Relaxed structures: P63/mmc TaS2(0001) on Pm-3m ScF3(100)

10 cells of TaS2(0001) on 6 of ScF3(100), with [1-100] along [011]; the film is strained by +3.0% and −0.9% in the plane and −0.9% along its normal. The learned potential PET-MAD placed the film on the substrate, for up to three pairs of terminations. DFT then relaxed up to 6 Å on each side of the interface, with the rest of the substrate held and the rest of the film rigid, and the same atoms of each slab alone.

The interface (90 F, 40 S, 30 Sc and 20 Ta atoms), relaxed in r2SCAN+rVV10:
180
Lattice="4.0316 4.0316 0 -12.0947 12.0947 0 0 0 44.8" pbc="T T F"
F 0.011 0.033 6.649
F -4.021 4.065 6.649
F -8.052 8.096 6.649
Sc 4.031 4.031 8.479
Sc -0.001 8.062 8.479
Sc -4.032 12.094 8.479
F 0.006 2.064 8.581
F -1.969 4.018 8.582
F 1.966 4.043 8.562
F -0.019 5.997 8.555
F -4.025 6.095 8.581
F -6 8.05 8.582
F -2.065 8.074 8.562
F -4.051 10.029 8.555
F -8.057 10.127 8.581
F -10.032 12.081 8.582
F -6.097 12.106 8.562
F -8.083 14.061 8.555
Sc -0.001 4.03 8.779
Sc -4.033 8.062 8.779
Sc -8.064 12.094 8.779
F 0.004 4.041 10.702
F 4.026 4.034 10.674
F -4.028 8.072 10.702
F -0.006 8.066 10.674
F -8.059 12.104 10.702
F -4.037 12.097 10.674
Sc 0 0 12.695
F 0 2.016 12.695
Sc -4.032 4.032 12.695
F -2.016 4.032 12.695
Sc 0 4.032 12.695
F 2.016 4.032 12.695
F -4.032 6.047 12.695
F 0 6.047 12.695
Sc -8.063 8.063 12.695
F -6.047 8.063 12.695
Sc -4.032 8.063 12.695
F -2.016 8.063 12.695
F -8.063 10.079 12.695
F -4.032 10.079 12.695
F -10.079 12.095 12.695
Sc -8.063 12.095 12.695
F -6.047 12.095 12.695
F -8.063 14.111 12.695
F 0 0 14.711
F -4.032 4.032 14.711
F 0 4.032 14.711
F -8.063 8.063 14.711
F -4.032 8.063 14.711
F -8.063 12.095 14.711
Sc 0 0 16.726
F 0 2.016 16.726
Sc -4.032 4.032 16.726
F -2.016 4.032 16.726
Sc 0 4.032 16.726
F 2.016 4.032 16.726
F -4.032 6.047 16.726
F 0 6.047 16.726
Sc -8.063 8.063 16.726
F -6.047 8.063 16.726
Sc -4.032 8.063 16.726
F -2.016 8.063 16.726
F -8.063 10.079 16.726
F -4.032 10.079 16.726
F -10.079 12.095 16.726
Sc -8.063 12.095 16.726
F -6.047 12.095 16.726
F -8.063 14.111 16.726
F 0 0 18.742
F -4.032 4.032 18.742
F 0 4.032 18.742
F -8.063 8.063 18.742
F -4.032 8.063 18.742
F -8.063 12.095 18.742
Sc 0 0 20.758
F 0 2.016 20.758
Sc -4.032 4.032 20.758
F -2.016 4.032 20.758
Sc 0 4.032 20.758
F 2.016 4.032 20.758
F -4.032 6.047 20.758
F 0 6.047 20.758
Sc -8.063 8.063 20.758
F -6.047 8.063 20.758
Sc -4.032 8.063 20.758
F -2.016 8.063 20.758
F -8.063 10.079 20.758
F -4.032 10.079 20.758
F -10.079 12.095 20.758
Sc -8.063 12.095 20.758
F -6.047 12.095 20.758
F -8.063 14.111 20.758
F -0.003 0.059 22.756
F -4.016 4.043 22.757
F -0.048 3.979 22.771
F -4.007 8.106 22.773
F -8.033 12.096 22.769
F -4.08 12.066 22.771
Sc -0.008 0.016 24.688
Sc -4.032 4.031 24.689
F 2.045 4.018 24.705
F -3.93 6.01 24.69
F -0.117 6.087 24.658
F -10.124 12.106 24.712
Sc -4.036 12.092 24.706
F -6.089 8.05 24.775
F -8.05 14.172 24.848
Sc -0.009 4.042 24.89
Sc -4.026 8.055 24.898
F -1.96 8.164 24.942
F -8.037 10.035 24.864
Sc -8.075 12.106 24.89
F -6.01 12.116 24.916
F -0.01 1.974 25.002
F -2.076 3.937 24.988
F -4.054 10.123 24.956
F 0.206 4.325 26.691
F -4.134 7.82 26.718
F -8.262 12.139 26.716
S -1.105 3.214 29.038
S 2.15 4.031 29.033
S -3.514 5.645 29.02
S -0.286 6.458 29.017
S -5.95 8.077 29.046
S -2.695 8.894 29.033
S -5.124 11.303 29.037
S -10.766 12.899 29.03
S -8.347 10.466 29.063
S -7.525 13.728 29.054
Ta -0.542 1.364 30.588
Ta -2.966 3.778 30.579
Ta 0.258 4.574 30.56
Ta -5.379 6.205 30.584
Ta -2.166 7.007 30.56
Ta -7.799 8.614 30.614
Ta -4.576 9.414 30.575
Ta -10.204 11.042 30.604
Ta -7.01 11.84 30.587
Ta -9.415 14.246 30.581
S -1.093 3.236 32.122
S 2.129 4.039 32.111
S -3.503 5.653 32.112
S -0.29 6.452 32.098
S -5.919 8.07 32.136
S -2.698 8.876 32.115
S -5.129 11.285 32.12
S -10.77 12.914 32.131
S -7.54 13.719 32.131
S -8.344 10.49 32.151
S 0.732 2.624 35.101
S -1.687 5.043 35.101
S 1.538 5.849 35.101
S -4.106 7.462 35.101
S -0.881 8.268 35.101
S -6.525 9.881 35.101
S -3.3 10.687 35.101
S -8.944 12.3 35.101
S -5.719 13.106 35.101
S -8.138 15.525 35.101
Ta -0.623 1.27 36.634
Ta -3.042 3.689 36.634
Ta 0.183 4.495 36.634
Ta -5.461 6.108 36.634
Ta -2.236 6.914 36.634
Ta -7.88 8.527 36.634
Ta -4.655 9.333 36.634
Ta -10.299 10.946 36.634
Ta -7.074 11.752 36.634
Ta -9.493 14.171 36.634
S 0.73 2.624 38.187
S -1.689 5.043 38.187
S 1.536 5.849 38.187
S -4.108 7.462 38.187
S -0.883 8.268 38.187
S -6.527 9.881 38.187
S -3.302 10.687 38.187
S -8.946 12.3 38.187
S -5.721 13.106 38.187
S -8.14 15.525 38.187

The strained slab of P63/mmc TaS2(0001) alone (40 S and 20 Ta atoms), relaxed in r2SCAN+rVV10:
60
Lattice="4.0316 4.0316 0 -12.0947 12.0947 0 0 0 22.4" pbc="T T F"
S -1.104 3.239 6.625
S 2.122 4.046 6.625
S -3.523 5.659 6.625
S -0.297 6.465 6.625
S -5.942 8.078 6.625
S -2.716 8.883 6.625
S -8.36 10.497 6.625
S -5.135 11.302 6.625
S -10.779 12.915 6.625
S -7.555 13.722 6.625
Ta -0.558 1.366 8.172
Ta -2.977 3.786 8.172
Ta 0.247 4.591 8.172
Ta -5.397 6.204 8.172
Ta -2.171 7.01 8.172
Ta -7.816 8.622 8.172
Ta -4.589 9.429 8.172
Ta -10.234 11.041 8.172
Ta -7.009 11.849 8.172
Ta -9.428 14.268 8.172
S -1.103 3.24 9.712
S 2.122 4.047 9.712
S -3.523 5.66 9.712
S -0.297 6.466 9.712
S -5.941 8.079 9.711
S -2.716 8.885 9.712
S -8.36 10.498 9.711
S -5.135 11.303 9.712
S -10.779 12.916 9.712
S -7.554 13.723 9.712
S 0.751 2.745 12.69
S -1.667 5.164 12.69
S 1.558 5.971 12.69
S -4.086 7.583 12.69
S -0.861 8.39 12.69
S -6.505 10.002 12.69
S -3.28 10.809 12.69
S -8.924 12.421 12.69
S -5.699 13.227 12.69
S -8.118 15.646 12.69
Ta -0.604 1.391 14.223
Ta -3.023 3.81 14.223
Ta 0.203 4.617 14.223
Ta -5.442 6.229 14.223
Ta -2.216 7.035 14.223
Ta -7.861 8.648 14.223
Ta -4.635 9.454 14.223
Ta -10.28 11.067 14.223
Ta -7.054 11.873 14.223
Ta -9.473 14.292 14.223
S 0.75 2.745 15.775
S -1.669 5.164 15.775
S 1.556 5.971 15.775
S -4.088 7.583 15.775
S -0.863 8.389 15.775
S -6.507 10.002 15.775
S -3.282 10.809 15.775
S -8.926 12.421 15.775
S -5.701 13.227 15.775
S -8.12 15.646 15.775
